Relaxed surfaces of Co2FeSn (Fm-3m)

Miller indices refer to the conventional cell with roughly a = 6.0 Å. A slab's termination, or an adsorbate's site, needn't be the most stable one. Unless it was free, the lattice is the bulk crystal's, which may come from another functional.

A (110) slab with H added as an adsorbate (Co20Fe10HSn10, net moment 59.5 μB), relaxed in r2SCAN with the first 24 atoms held:
41
Lattice="4.2152 5.9612 0 -4.2152 5.9612 0 0 0 22.7104" pbc="T T F"
Sn 0 2.981 5.613
Sn 0 8.942 5.613
Fe 0 0 6.042
Co -2.108 4.499 5.98
Co 2.108 4.499 5.98
Fe 0 5.961 6.042
Co -2.108 7.423 5.98
Co 2.108 7.423 5.98
Co 0 1.53 7.968
Fe -2.108 2.981 7.96
Fe 2.108 2.981 7.96
Co 0 4.431 7.968
Sn -2.108 5.961 8.044
Sn 2.108 5.961 8.044
Co 0 7.491 7.968
Co 0 10.393 7.968
Fe 0 0 10.105
Sn 0 2.981 10.105
Co -2.108 4.461 10.105
Co 2.108 4.461 10.105
Fe 0 5.961 10.105
Co -2.108 7.461 10.105
Co 2.108 7.461 10.105
Sn 0 8.942 10.105
Sn -2.109 5.961 12.146
Co -0.003 1.529 12.241
Co -0.004 4.435 12.244
Sn 2.115 5.961 12.166
Co -0.004 7.487 12.244
Co -0.003 10.393 12.241
Fe -2.112 2.991 12.27
Fe -2.112 8.932 12.27
Co -2.125 4.533 14.24
Co 2.094 4.485 14.22
Fe 0.035 5.961 14.169
Fe 4.214 5.961 14.2
Co -2.125 7.389 14.24
Co 2.094 7.438 14.22
Sn -0.014 2.984 14.594
Sn -0.014 8.939 14.594
H -2.578 5.961 15.136

A (110) slab with H added as an adsorbate (Co20Fe10HSn10, net moment 59.4 μB), relaxed in r2SCAN with the first 24 atoms held:
41
Lattice="4.2152 5.9612 0 -4.2152 5.9612 0 0 0 22.7104" pbc="T T F"
Sn 0 2.981 5.613
Sn 0 8.942 5.613
Fe 0 0 6.042
Co -2.108 4.499 5.98
Co 2.108 4.499 5.98
Fe 0 5.961 6.042
Co -2.108 7.423 5.98
Co 2.108 7.423 5.98
Co 0 1.53 7.968
Fe -2.108 2.981 7.96
Fe 2.108 2.981 7.96
Co 0 4.431 7.968
Sn -2.108 5.961 8.044
Sn 2.108 5.961 8.044
Co 0 7.491 7.968
Co 0 10.393 7.968
Fe 0 0 10.105
Sn 0 2.981 10.105
Co -2.108 4.461 10.105
Co 2.108 4.461 10.105
Fe 0 5.961 10.105
Co -2.108 7.461 10.105
Co 2.108 7.461 10.105
Sn 0 8.942 10.105
Sn -2.108 5.961 12.144
Co 0.002 1.526 12.245
Co -0.002 4.436 12.245
Sn 2.108 5.961 12.166
Co -0.002 7.487 12.245
Co 0.002 10.397 12.245
Fe -2.108 2.983 12.263
Fe -2.108 8.939 12.263
Co -2.108 4.512 14.222
Co 2.108 4.486 14.219
Fe 0.002 5.962 14.196
Fe 4.213 5.962 14.196
Co -2.108 7.412 14.222
Co 2.108 7.437 14.219
Sn 0 2.981 14.6
Sn 0 8.942 14.6
H -2.108 5.961 15.123

A (110) slab with S added as an adsorbate (Co20Fe10SSn10, net moment 59.9 μB), relaxed in r2SCAN with the first 24 atoms held:
41
Lattice="4.2152 5.9612 0 -4.2152 5.9612 0 0 0 22.7104" pbc="T T F"
Sn 0 2.981 5.613
Sn 0 8.942 5.613
Fe 0 0 6.042
Co -2.108 4.499 5.98
Co 2.108 4.499 5.98
Fe 0 5.961 6.042
Co -2.108 7.423 5.98
Co 2.108 7.423 5.98
Co 0 1.53 7.968
Fe -2.108 2.981 7.96
Fe 2.108 2.981 7.96
Co 0 4.431 7.968
Sn -2.108 5.961 8.044
Sn 2.108 5.961 8.044
Co 0 7.491 7.968
Co 0 10.393 7.968
Fe 0 0 10.105
Sn 0 2.981 10.105
Co -2.108 4.461 10.105
Co 2.108 4.461 10.105
Fe 0 5.961 10.105
Co -2.108 7.461 10.105
Co 2.108 7.461 10.105
Sn 0 8.942 10.105
Sn -2.108 5.961 12.146
Fe 2.107 2.989 12.233
Sn 2.107 5.961 12.173
Fe 2.107 8.933 12.233
Co 0.002 1.521 12.253
Co -0.003 4.44 12.253
Co -0.003 7.483 12.253
Co 0.002 10.401 12.253
Co -2.109 4.476 14.203
Co 2.106 4.491 14.225
Co -2.109 7.446 14.203
Co 2.106 7.431 14.225
Fe -4.198 5.961 14.257
Fe -0.019 5.961 14.259
Sn -0.002 2.982 14.556
Sn -0.002 8.94 14.556
S -2.108 5.961 15.802
